Relaxed surfaces of NbSi2 (P6222)

Miller indices refer to the conventional cell with roughly a = 4.8 Å, c = 6.6 Å. A slab's termination, or an adsorbate's site, needn't be the most stable one. Unless it was free, the lattice is the bulk crystal's, which may come from another functional.

A (0001) slab with Si2 beyond the crystal's formula (12 Nb and 26 Si atoms), relaxed in r2SCAN:
38
Lattice="4.7955 0 0 0 8.3061 0 0 0 30.1318" pbc="T T F"
Si 0.061 0.004 7.974
Si 1.453 0.916 9.546
Si 3.462 7.396 9.542
Nb 3.769 2.133 9.609
Si 1.384 3.494 9.58
Si 3.533 4.82 9.578
Nb 1.146 6.179 9.606
Si 0.061 1.3 11.739
Si 0.059 7.008 11.738
Nb 2.458 0.001 11.809
Si 2.486 2.842 11.76
Nb 0.059 4.155 11.809
Si 2.428 5.469 11.759
Si 3.722 0.674 13.975
Nb 1.268 2.074 13.952
Si 3.595 3.491 13.975
Si 1.32 4.815 13.974
Nb 3.647 6.232 13.951
Si 1.193 7.633 13.976
Si 1.193 0.673 16.156
Nb 3.647 2.074 16.181
Si 1.32 3.491 16.158
Si 3.595 4.815 16.157
Nb 1.268 6.232 16.18
Si 3.722 7.632 16.157
Nb 2.458 -0.001 18.323
Nb 0.059 4.151 18.323
Si 0.059 1.298 18.393
Si 2.428 2.837 18.373
Si 2.486 5.464 18.371
Si 0.061 7.006 18.393
Nb 1.146 2.127 20.525
Nb 3.769 6.173 20.523
Si 3.462 0.91 20.59
Si 3.533 3.486 20.554
Si 1.384 4.812 20.552
Si 1.453 7.39 20.586
Si 0.061 8.302 22.158

A (0001) slab with Si2 beyond the crystal's formula (6 Nb and 14 Si atoms), relaxed in r2SCAN:
20
Lattice="4.7955 0 0 -2.3978 4.153 0 0 0 30.1318" pbc="T T F"
Si 4.735 0.097 7.915
Si 3.383 0.815 9.607
Nb 1.14 2.173 9.565
Si -1.104 3.532 9.607
Si 1.063 0.776 11.748
Si 1.219 3.575 11.747
Nb 3.538 2.175 11.824
Nb 2.34 0.099 13.947
Si -0.044 1.41 13.981
Si 2.327 2.942 13.981
Si 3.597 0.743 16.151
Nb 1.142 2.176 16.185
Si -1.313 3.609 16.151
Nb -1.255 2.176 18.307
Si 1.09 0.732 18.385
Si 1.195 3.62 18.384
Si 0 1.631 20.525
Si 2.288 2.722 20.525
Nb 2.343 0.1 20.567
Si -0.054 0.101 22.217

A (0001) slab with Si4 beyond the crystal's formula (8 Nb and 20 Si atoms), relaxed in r2SCAN:
28
Lattice="4.7955 0 0 0 8.3061 0 0 0 23.5525" pbc="T T F"
Si 3.736 0.891 7.131
Si 3.457 3.262 7.131
Nb 1.199 2.077 7.467
Si 0.49 4.616 7.643
Si 1.908 7.843 7.643
Si 3.554 4.918 9.545
Si 3.639 7.541 9.545
Si 1.063 0.653 9.626
Nb 3.597 2.077 9.566
Si 1.334 3.5 9.626
Nb 1.199 6.23 9.575
Nb 2.398 0.02 11.776
Si 0 1.336 11.776
Si 2.398 2.817 11.776
Nb 0 4.133 11.776
Si 2.398 5.482 11.776
Si 0 6.977 11.776
Si 3.732 0.653 13.926
Si 3.461 3.5 13.926
Nb 1.199 2.077 13.986
Si 1.242 4.918 14.007
Nb 3.597 6.23 13.978
Si 1.156 7.541 14.007
Si 4.306 4.616 15.91
Si 2.888 7.843 15.91
Nb 3.597 2.077 16.086
Si 1.059 0.891 16.421
Si 1.338 3.262 16.421

A (0001) slab with Si10 beyond the crystal's formula (8 Nb and 26 Si atoms), relaxed in r2SCAN:
34
Lattice="4.7955 0 0 0 8.3061 0 0 0 30.1318" pbc="T T F"
Si 1.204 4.362 9.279
Si 1.238 8.096 9.281
Si 3.667 5.056 9.503
Si 3.571 7.403 9.503
Si 1.221 2.076 9.977
Nb 2.398 0.031 11.729
Nb 0.045 4.121 11.728
Si 2.38 5.507 11.667
Si 0.063 6.951 11.667
Si 4.732 1.369 11.885
Si 2.506 2.783 11.886
Si 1.302 4.781 13.924
Nb 3.619 6.229 13.922
Si 1.14 7.678 13.924
Si 3.619 0.638 14.007
Nb 1.221 2.077 14.044
Si 3.618 3.515 14.006
Si 3.618 4.791 16.125
Nb 1.221 6.229 16.088
Si 3.619 7.668 16.125
Si 1.14 0.628 16.208
Nb 3.619 2.077 16.21
Si 1.302 3.525 16.208
Si 2.506 5.523 18.246
Si 4.732 6.937 18.246
Nb 0.045 4.185 18.403
Nb 2.398 8.276 18.403
Si 0.063 1.355 18.464
Si 2.38 2.799 18.464
Si 1.221 6.23 20.155
Si 3.571 0.904 20.628
Si 3.667 3.25 20.629
Si 1.238 0.21 20.851
Si 1.204 3.944 20.853

A (0001) slab (7 Nb and 14 Si atoms), relaxed in r2SCAN:
21
Lattice="4.7955 0 0 -2.3978 4.153 0 0 0 27.9387" pbc="T T F"
Nb 2.398 0 7.433
Si -0.008 1.421 7.364
Si 2.405 2.732 7.364
Si 3.652 0.642 9.555
Nb 1.199 2.077 9.616
Si -1.255 3.511 9.555
Si 1.145 0.646 11.776
Nb -1.199 2.077 11.765
Si 1.253 3.507 11.776
Nb 2.398 0 13.969
Si 0 1.322 13.969
Si 2.398 2.831 13.969
Si 3.651 0.646 16.162
Nb 1.199 2.077 16.174
Si -1.253 3.507 16.162
Nb -1.199 2.077 18.323
Si 1.143 0.642 18.383
Si 1.255 3.511 18.383
Nb 2.398 0 20.506
Si 0.008 1.421 20.575
Si 2.39 2.732 20.575

A (0001) slab with Si6 beyond the crystal's formula (12 Nb and 30 Si atoms), relaxed in r2SCAN:
42
Lattice="4.7955 0 0 0 8.3061 0 0 0 30.1318" pbc="T T F"
Si 4.637 4.154 7.714
Si 4.636 0 7.823
Si 2.239 4.154 7.873
Si 1.153 0.771 9.541
Nb 3.458 2.141 9.537
Nb 1.019 6.163 9.536
Si 3.325 7.533 9.542
Si 0.999 3.263 9.704
Si 3.478 5.041 9.705
Si 4.621 1.301 11.731
Si 4.651 7.004 11.731
Nb 2.238 0 11.789
Si 2.291 2.846 11.788
Nb 4.636 4.152 11.827
Si 2.186 5.459 11.789
Si 3.5 0.662 13.972
Nb 1.043 2.071 13.953
Si 3.374 3.489 13.99
Si 1.102 4.817 13.989
Nb 3.433 6.235 13.953
Si 0.977 7.644 13.972
Si 1.102 3.49 16.142
Si 3.374 4.817 16.142
Si 0.977 0.662 16.16
Nb 3.433 2.071 16.179
Nb 1.043 6.235 16.179
Si 3.5 7.644 16.16
Nb 2.238 0 18.343
Si 2.186 2.847 18.343
Nb 4.636 4.154 18.305
Si 2.291 5.46 18.343
Si 4.651 1.302 18.401
Si 4.621 7.005 18.401
Si 3.478 3.265 20.427
Si 0.999 5.044 20.428
Si 3.325 0.773 20.59
Nb 1.019 2.143 20.596
Nb 3.458 6.165 20.595
Si 1.153 7.535 20.591
Si 4.636 0 22.309
Si 2.239 4.152 22.259
Si 4.637 4.152 22.417

A (0001) slab with Si14 beyond the crystal's formula (10 Nb and 34 Si atoms), relaxed in r2SCAN:
44
Lattice="4.7955 0 0 0 8.3061 0 0 0 32.3249" pbc="T T F"
Si 4.29 7.393 7.948
Si 1.905 8.12 8.101
Si 4.342 5.438 9.42
Si 2.138 1.706 9.508
Si 4.143 3.042 9.59
Si 1.824 6.318 9.663
Si 4.389 0.087 10.117
Nb 0.749 2.041 11.713
Si 3.086 3.512 11.707
Si 2.953 0.676 11.841
Si 0.826 4.795 11.781
Nb 3.236 6.238 11.81
Si 0.967 7.553 11.821
Nb 3.179 2.082 13.95
Si 0.704 0.659 13.967
Si 0.847 3.471 13.957
Si 3.135 4.826 13.97
Nb 0.805 6.219 13.995
Si 3.288 7.648 13.999
Si 4.39 1.316 16.149
Nb 1.985 0 16.162
Si 2.002 2.85 16.153
Nb 4.393 4.153 16.162
Si 2.002 5.456 16.172
Si 4.39 6.99 16.176
Si 3.288 0.658 18.326
Nb 0.805 2.087 18.33
Si 3.135 3.48 18.355
Si 0.847 4.835 18.368
Nb 3.179 6.224 18.375
Si 0.704 7.647 18.358
Si 0.967 0.753 20.504
Nb 3.236 2.068 20.515
Si 0.826 3.512 20.544
Si 2.953 7.63 20.484
Si 3.086 4.794 20.618
Nb 0.749 6.265 20.612
Si 4.389 8.22 22.208
Si 1.824 1.988 22.662
Si 4.143 5.264 22.735
Si 2.138 6.6 22.817
Si 4.342 2.868 22.905
Si 1.905 0.186 24.224
Si 4.29 0.913 24.377

A (0001) slab with Si12 beyond the crystal's formula (8 Nb and 28 Si atoms), relaxed in r2SCAN:
36
Lattice="4.7955 0 0 0 8.3061 0 0 0 30.1318" pbc="T T F"
Si 3.635 3.264 9.245
Si 1.16 5.042 9.245
Si 1.166 0.376 9.609
Si 1.183 2.719 9.559
Si 3.612 5.587 9.559
Si 3.63 7.93 9.609
Si 4.758 1.353 11.734
Si 2.484 2.76 11.7
Nb 0 4.153 11.658
Si 2.312 5.546 11.7
Si 0.037 6.953 11.734
Nb 2.398 0 11.919
Si 3.556 3.532 13.945
Si 1.239 4.774 13.945
Si 3.686 0.68 14.003
Nb 1.241 2.071 13.959
Nb 3.554 6.235 13.959
Si 1.109 7.626 14.003
Si 1.109 0.68 16.129
Si 3.686 7.626 16.129
Nb 3.554 2.071 16.173
Si 1.239 3.532 16.187
Si 3.556 4.774 16.187
Nb 1.241 6.235 16.173
Nb 2.398 0 18.213
Si 0.037 1.353 18.397
Si 2.312 2.76 18.432
Si 2.484 5.546 18.432
Si 4.758 6.953 18.397
Nb 0 4.153 18.474
Si 3.63 0.376 20.522
Si 1.166 7.93 20.522
Si 3.612 2.719 20.573
Si 1.183 5.587 20.573
Si 1.16 3.264 20.887
Si 3.635 5.042 20.887

A (0001) slab with Si6 beyond the crystal's formula (8 Nb and 22 Si atoms), relaxed in r2SCAN:
30
Lattice="4.7955 0 0 0 8.3061 0 0 0 25.7456" pbc="T T F"
Si 1.804 0.226 6.679
Si 1.154 2.17 7.804
Si 4.538 0.019 7.883
Nb 2.377 0.131 9.503
Si 2.493 5.622 9.49
Si 2.483 2.971 9.627
Nb 0.039 4.172 9.647
Si 0.138 6.745 9.574
Si 4.563 1.583 9.7
Si 1.293 4.908 11.727
Si 1.132 7.762 11.711
Si 3.597 0.678 11.788
Nb 1.179 2.178 11.802
Si 3.562 3.64 11.815
Nb 3.611 6.334 11.825
Nb 3.617 2.178 13.944
Si 1.233 3.64 13.93
Nb 1.185 6.334 13.921
Si 1.198 0.678 13.957
Si 3.503 4.908 14.019
Si 3.664 7.762 14.035
Si 0.232 1.583 16.046
Si 2.312 2.971 16.118
Nb 4.756 4.172 16.099
Nb 2.418 0.131 16.243
Si 4.658 6.745 16.171
Si 2.302 5.622 16.256
Si 0.257 0.019 17.862
Si 3.642 2.17 17.942
Si 2.992 0.226 19.067
